Relaxed structures from a DFT study of SiHBr3 adsorbed on Si-terminated NbSi2(10-12)

They can include metastable forms and reference structures, such as a clean host or a free molecule. Learned potentials proposed many of the starting structures, and made any amorphous part.

A slab (Br3HNb27Si61), relaxed in rev-vdW-DF2 with the first 45 atoms held:
92
Lattice="14.3393 0 0 -4.658 10.7008 0 0 0 25" pbc="T T F"
Si 10.837 1.617 6
Si 6.56 2.243 6.037
Si -0.275 5.184 6
Si 9.787 5.81 6.037
Si 2.952 8.751 6
Si -1.325 9.377 6.037
Si 13.782 0.504 6.487
Si 2.67 4.071 6.487
Si 5.897 7.638 6.487
Nb 8.364 0.541 6.881
Si 4.105 1.081 6.863
Nb 11.592 4.108 6.881
Si 7.332 4.648 6.863
Nb 0.479 7.674 6.881
Si 10.559 8.215 6.863
Nb 0.284 2.986 7.313
Nb 3.511 6.553 7.313
Nb 6.738 10.12 7.313
Nb 1.702 0.082 7.744
Nb 4.929 3.648 7.744
Nb 8.156 7.215 7.744
Si 9.119 3.031 7.763
Si -1.993 6.598 7.763
Si 1.234 10.165 7.763
Si 12.238 1.901 8.138
Si 1.126 5.468 8.138
Si 4.353 9.035 8.138
Si 6.803 2.023 8.588
Si 2.526 2.649 8.626
Si 10.03 5.59 8.588
Si 5.753 6.216 8.626
Si -1.082 9.157 8.588
Si 8.981 9.783 8.626
Si 9.748 0.911 9.076
Si -1.364 4.478 9.076
Si 1.863 8.045 9.076
Nb 4.331 0.947 9.47
Si 0.071 1.487 9.451
Nb 7.558 4.514 9.47
Si 3.298 5.054 9.451
Nb 10.785 8.081 9.47
Si 6.525 8.621 9.451
Nb 10.589 3.393 9.901
Nb -0.523 6.96 9.901
Nb 2.704 10.526 9.901
Nb 12.005 0.493 10.306
Si 5.08 3.444 10.326
Nb 0.892 4.069 10.3
Si 8.305 6.987 10.322
Nb 4.118 7.628 10.304
Si -2.805 10.563 10.313
Si 8.223 2.311 10.713
Si 11.442 5.86 10.704
Si 0.342 9.432 10.719
Si 4.954 10.183 11.144
Si 2.722 2.431 11.239
Si 12.837 3.061 11.18
Si 1.742 6.662 11.184
Si 9.179 9.566 11.243
Si 5.942 6.004 11.272
Si 5.733 1.358 11.644
Si 8.934 4.895 11.712
Si -2.168 8.477 11.689
Nb 0.301 1.369 12.033
Nb 3.508 4.951 12.05
Nb 6.763 8.515 12.046
Si 10.464 1.894 12.212
Si -0.636 5.423 12.228
Si 2.552 9.055 12.178
Nb 3.353 0.21 12.392
Nb 6.582 3.774 12.412
Nb 9.807 7.354 12.406
Si 12.27 0.228 12.944
Nb 7.956 0.886 12.854
Si 1.175 3.714 12.893
Nb 11.195 4.426 12.863
Si 4.376 7.382 12.926
Nb 0.105 8.024 12.927
Si 4.2 2.632 13.204
Si 7.434 6.201 13.215
Si -3.702 9.777 13.212
Si -2.268 6.795 13.513
Si 5.043 9.857 13.543
Si 12.803 2.582 13.584
Si 8.912 3.294 13.603
Si 1.597 5.974 13.7
Si 0.967 10.585 13.658
H -1.171 7.622 14.398
Si 1.151 8.642 15.199
Br 1.63 5.321 15.925
Br 3.184 8.654 16.185
Br -0.224 8.93 16.952

A slab (Br3HNb27Si61), relaxed in rev-vdW-DF2 with the first 45 atoms held:
92
Lattice="14.3393 0 0 -4.658 10.7008 0 0 0 25" pbc="T T F"
Si 10.837 1.617 6
Si 6.56 2.243 6.037
Si -0.275 5.184 6
Si 9.787 5.81 6.037
Si 2.952 8.751 6
Si -1.325 9.377 6.037
Si 13.782 0.504 6.487
Si 2.67 4.071 6.487
Si 5.897 7.638 6.487
Nb 8.364 0.541 6.881
Si 4.105 1.081 6.863
Nb 11.592 4.108 6.881
Si 7.332 4.648 6.863
Nb 0.479 7.674 6.881
Si 10.559 8.215 6.863
Nb 0.284 2.986 7.313
Nb 3.511 6.553 7.313
Nb 6.738 10.12 7.313
Nb 1.702 0.082 7.744
Nb 4.929 3.648 7.744
Nb 8.156 7.215 7.744
Si 9.119 3.031 7.763
Si -1.993 6.598 7.763
Si 1.234 10.165 7.763
Si 12.238 1.901 8.138
Si 1.126 5.468 8.138
Si 4.353 9.035 8.138
Si 6.803 2.023 8.588
Si 2.526 2.649 8.626
Si 10.03 5.59 8.588
Si 5.753 6.216 8.626
Si -1.082 9.157 8.588
Si 8.981 9.783 8.626
Si 9.748 0.911 9.076
Si -1.364 4.478 9.076
Si 1.863 8.045 9.076
Nb 4.331 0.947 9.47
Si 0.071 1.487 9.451
Nb 7.558 4.514 9.47
Si 3.298 5.054 9.451
Nb 10.785 8.081 9.47
Si 6.525 8.621 9.451
Nb 10.589 3.393 9.901
Nb -0.523 6.96 9.901
Nb 2.704 10.526 9.901
Nb 12.005 0.494 10.31
Si 5.084 3.423 10.324
Nb 0.893 4.061 10.308
Si 8.311 6.99 10.324
Nb 4.121 7.628 10.31
Si -2.797 10.558 10.325
Si 8.22 2.304 10.712
Si 11.448 5.871 10.712
Si 0.335 9.439 10.714
Si 12.835 3.071 11.183
Si 1.722 6.636 11.184
Si 9.175 9.56 11.243
Si 4.95 10.204 11.182
Si 2.726 2.43 11.255
Si 5.953 5.997 11.256
Si 5.707 1.325 11.71
Si 8.935 4.892 11.71
Si -2.177 8.459 11.713
Nb 0.308 1.383 12.033
Nb 3.536 4.95 12.034
Nb 6.763 8.517 12.036
Si 10.462 1.901 12.215
Si -0.651 5.468 12.215
Si 2.577 9.034 12.213
Nb 3.355 0.205 12.417
Nb 6.584 3.771 12.411
Nb 9.811 7.337 12.41
Si 12.271 0.224 12.946
Nb 7.966 0.887 12.866
Si 1.157 3.789 12.943
Nb 11.192 4.455 12.868
Si 4.382 7.359 12.946
Nb 0.082 8.018 12.867
Si 4.203 2.642 13.208
Si 7.43 6.204 13.209
Si -3.706 9.772 13.195
Si 12.803 2.597 13.577
Si 8.919 3.297 13.605
Si 1.694 6.156 13.578
Si -2.191 6.863 13.609
Si 4.927 9.735 13.576
Si 1.04 10.427 13.603
H 0.38 1.406 15.511
Br -1.854 10.562 16.496
Br 2.326 3.459 16.623
Si 1.303 1.488 16.669
Br 0.151 1.271 18.544

A slab (Br3HNb27Si61), relaxed in rev-vdW-DF2 with the first 45 atoms held:
92
Lattice="14.3393 0 0 -4.658 10.7008 0 0 0 25" pbc="T T F"
Si 10.837 1.617 6
Si 6.56 2.243 6.037
Si -0.275 5.184 6
Si 9.787 5.81 6.037
Si 2.952 8.751 6
Si -1.325 9.377 6.037
Si 13.782 0.504 6.487
Si 2.67 4.071 6.487
Si 5.897 7.638 6.487
Nb 8.364 0.541 6.881
Si 4.105 1.081 6.863
Nb 11.592 4.108 6.881
Si 7.332 4.648 6.863
Nb 0.479 7.674 6.881
Si 10.559 8.215 6.863
Nb 0.284 2.986 7.313
Nb 3.511 6.553 7.313
Nb 6.738 10.12 7.313
Nb 1.702 0.082 7.744
Nb 4.929 3.648 7.744
Nb 8.156 7.215 7.744
Si 9.119 3.031 7.763
Si -1.993 6.598 7.763
Si 1.234 10.165 7.763
Si 12.238 1.901 8.138
Si 1.126 5.468 8.138
Si 4.353 9.035 8.138
Si 6.803 2.023 8.588
Si 2.526 2.649 8.626
Si 10.03 5.59 8.588
Si 5.753 6.216 8.626
Si -1.082 9.157 8.588
Si 8.981 9.783 8.626
Si 9.748 0.911 9.076
Si -1.364 4.478 9.076
Si 1.863 8.045 9.076
Nb 4.331 0.947 9.47
Si 0.071 1.487 9.451
Nb 7.558 4.514 9.47
Si 3.298 5.054 9.451
Nb 10.785 8.081 9.47
Si 6.525 8.621 9.451
Nb 10.589 3.393 9.901
Nb -0.523 6.96 9.901
Nb 2.704 10.526 9.901
Nb 12.009 0.506 10.309
Si 5.081 3.422 10.311
Nb 0.89 4.062 10.294
Si 8.316 6.997 10.319
Nb 4.122 7.633 10.306
Si -2.798 10.571 10.323
Si 8.225 2.283 10.708
Si 11.456 5.865 10.718
Si 0.338 9.434 10.715
Si 12.826 3.045 11.178
Si 1.725 6.622 11.155
Si 4.954 10.205 11.166
Si 2.719 2.433 11.257
Si 5.946 6.006 11.251
Si 9.154 9.57 11.283
Si 5.699 1.325 11.706
Si 8.982 4.882 11.712
Si -2.163 8.477 11.655
Nb 0.302 1.378 12.033
Nb 3.529 4.948 12.048
Nb 6.755 8.512 12.037
Si -0.652 5.504 12.152
Si 2.575 9.033 12.226
Si 10.449 1.897 12.256
Nb 3.353 0.206 12.407
Nb 6.569 3.778 12.387
Nb 9.825 7.338 12.396
Si 12.291 0.331 12.94
Nb 7.948 0.867 12.86
Si 1.162 3.921 12.886
Si 4.384 7.433 12.939
Nb 0.059 8.011 12.871
Nb 11.277 4.46 12.977
Si 4.202 2.64 13.206
Si 7.431 6.211 13.197
Si -3.664 9.759 13.201
Si 8.772 3.252 13.592
Si 1.93 6.426 13.577
Si 5.07 9.869 13.575
Si 1.014 10.432 13.605
Si -2.225 6.956 13.671
Si -1.014 3 13.761
H -2.212 5.407 14.378
Si 10.427 3.715 15.28
Br -0.331 2.602 15.919
Br 10.473 1.785 16.425
Br 9.889 5.276 16.8

A slab (Br3HNb27Si61), relaxed in rev-vdW-DF2 with the first 45 atoms held:
92
Lattice="14.3393 0 0 -4.658 10.7008 0 0 0 25" pbc="T T F"
Si 10.837 1.617 6
Si 6.56 2.243 6.037
Si -0.275 5.184 6
Si 9.787 5.81 6.037
Si 2.952 8.751 6
Si -1.325 9.377 6.037
Si 13.782 0.504 6.487
Si 2.67 4.071 6.487
Si 5.897 7.638 6.487
Nb 8.364 0.541 6.881
Si 4.105 1.081 6.863
Nb 11.592 4.108 6.881
Si 7.332 4.648 6.863
Nb 0.479 7.674 6.881
Si 10.559 8.215 6.863
Nb 0.284 2.986 7.313
Nb 3.511 6.553 7.313
Nb 6.738 10.12 7.313
Nb 1.702 0.082 7.744
Nb 4.929 3.648 7.744
Nb 8.156 7.215 7.744
Si 9.119 3.031 7.763
Si -1.993 6.598 7.763
Si 1.234 10.165 7.763
Si 12.238 1.901 8.138
Si 1.126 5.468 8.138
Si 4.353 9.035 8.138
Si 6.803 2.023 8.588
Si 2.526 2.649 8.626
Si 10.03 5.59 8.588
Si 5.753 6.216 8.626
Si -1.082 9.157 8.588
Si 8.981 9.783 8.626
Si 9.748 0.911 9.076
Si -1.364 4.478 9.076
Si 1.863 8.045 9.076
Nb 4.331 0.947 9.47
Si 0.071 1.487 9.451
Nb 7.558 4.514 9.47
Si 3.298 5.054 9.451
Nb 10.785 8.081 9.47
Si 6.525 8.621 9.451
Nb 10.589 3.393 9.901
Nb -0.523 6.96 9.901
Nb 2.704 10.526 9.901
Nb 12.006 0.492 10.31
Si 5.092 3.425 10.334
Nb 0.891 4.062 10.308
Si 8.309 6.99 10.324
Nb 4.121 7.628 10.308
Si -2.802 10.555 10.322
Si 8.216 2.307 10.719
Si 11.448 5.87 10.71
Si 0.336 9.438 10.712
Si 2.712 2.418 11.22
Si 12.837 3.07 11.18
Si 1.72 6.638 11.183
Si 4.947 10.205 11.187
Si 5.948 5.991 11.26
Si 9.18 9.563 11.258
Si 5.706 1.328 11.722
Si 8.933 4.887 11.711
Si -2.175 8.457 11.709
Nb 0.309 1.382 12.035
Nb 3.527 4.948 12.029
Nb 6.761 8.519 12.033
Si 10.47 1.891 12.207
Si -0.647 5.466 12.216
Si 2.573 9.035 12.212
Nb 3.355 0.201 12.407
Nb 9.815 7.336 12.409
Nb 6.579 3.773 12.452
Si 12.271 0.224 12.948
Nb 7.966 0.881 12.868
Si 1.161 3.792 12.944
Nb 11.195 4.452 12.863
Si 4.368 7.348 12.946
Nb 0.081 8.02 12.868
Si 4.127 2.638 13.18
Si 7.447 6.234 13.19
Si -3.678 9.77 13.207
Si 12.816 2.602 13.574
Si 8.95 3.275 13.592
Si 1.701 6.168 13.581
Si -2.189 6.861 13.605
Si 4.905 9.705 13.581
Si 1.036 10.426 13.61
H 6.216 3.77 14.756
Si 5.994 4.053 16.219
Br 5.139 6.087 16.437
Br 4.572 2.54 16.987
Br 7.951 3.918 17.238

A slab (Br3HNb27Si61), relaxed in rev-vdW-DF2 with the first 45 atoms held:
92
Lattice="14.3393 0 0 -4.658 10.7008 0 0 0 25" pbc="T T F"
Si 10.837 1.617 6
Si 6.56 2.243 6.037
Si -0.275 5.184 6
Si 9.787 5.81 6.037
Si 2.952 8.751 6
Si -1.325 9.377 6.037
Si 13.782 0.504 6.487
Si 2.67 4.071 6.487
Si 5.897 7.638 6.487
Nb 8.364 0.541 6.881
Si 4.105 1.081 6.863
Nb 11.592 4.108 6.881
Si 7.332 4.648 6.863
Nb 0.479 7.674 6.881
Si 10.559 8.215 6.863
Nb 0.284 2.986 7.313
Nb 3.511 6.553 7.313
Nb 6.738 10.12 7.313
Nb 1.702 0.082 7.744
Nb 4.929 3.648 7.744
Nb 8.156 7.215 7.744
Si 9.119 3.031 7.763
Si -1.993 6.598 7.763
Si 1.234 10.165 7.763
Si 12.238 1.901 8.138
Si 1.126 5.468 8.138
Si 4.353 9.035 8.138
Si 6.803 2.023 8.588
Si 2.526 2.649 8.626
Si 10.03 5.59 8.588
Si 5.753 6.216 8.626
Si -1.082 9.157 8.588
Si 8.981 9.783 8.626
Si 9.748 0.911 9.076
Si -1.364 4.478 9.076
Si 1.863 8.045 9.076
Nb 4.331 0.947 9.47
Si 0.071 1.487 9.451
Nb 7.558 4.514 9.47
Si 3.298 5.054 9.451
Nb 10.785 8.081 9.47
Si 6.525 8.621 9.451
Nb 10.589 3.393 9.901
Nb -0.523 6.96 9.901
Nb 2.704 10.526 9.901
Nb 12.004 0.502 10.3
Si 5.078 3.42 10.322
Nb 0.89 4.06 10.304
Si 8.307 6.996 10.313
Nb 4.12 7.627 10.306
Si -2.805 10.578 10.327
Si 8.215 2.293 10.704
Si 11.454 5.866 10.719
Si 0.338 9.445 10.713
Si 1.726 6.616 11.144
Si 12.855 3.095 11.185
Si 5.952 5.999 11.243
Si 9.177 9.565 11.239
Si 4.952 10.194 11.18
Si 2.716 2.437 11.272
Si -2.152 8.492 11.644
Si 5.707 1.328 11.712
Si 8.944 4.911 11.689
Nb 0.281 1.384 12.05
Nb 3.536 4.948 12.046
Nb 6.755 8.503 12.033
Si 10.476 1.855 12.227
Si -0.675 5.488 12.178
Si 2.579 9.027 12.212
Nb 3.355 0.206 12.412
Nb 6.58 3.787 12.406
Nb 9.807 7.344 12.392
Si 12.287 0.146 12.893
Nb 7.968 0.859 12.863
Si 1.149 3.814 12.926
Nb 11.217 4.457 12.926
Si 4.385 7.362 12.944
Nb 0.071 8.02 12.854
Si 4.207 2.634 13.215
Si 7.41 6.21 13.212
Si -3.684 9.766 13.204
Si 8.845 3.227 13.513
Si 1.814 6.287 13.543
Si 4.918 9.716 13.584
Si 1.027 10.428 13.603
Si 12.708 2.406 13.701
Si -2.26 7.018 13.657
H 9.942 4.053 14.397
Si -2.079 5.069 15.199
Br 12.737 1.75 15.925
Br -0.045 5.082 16.185
Br 10.887 5.364 16.952
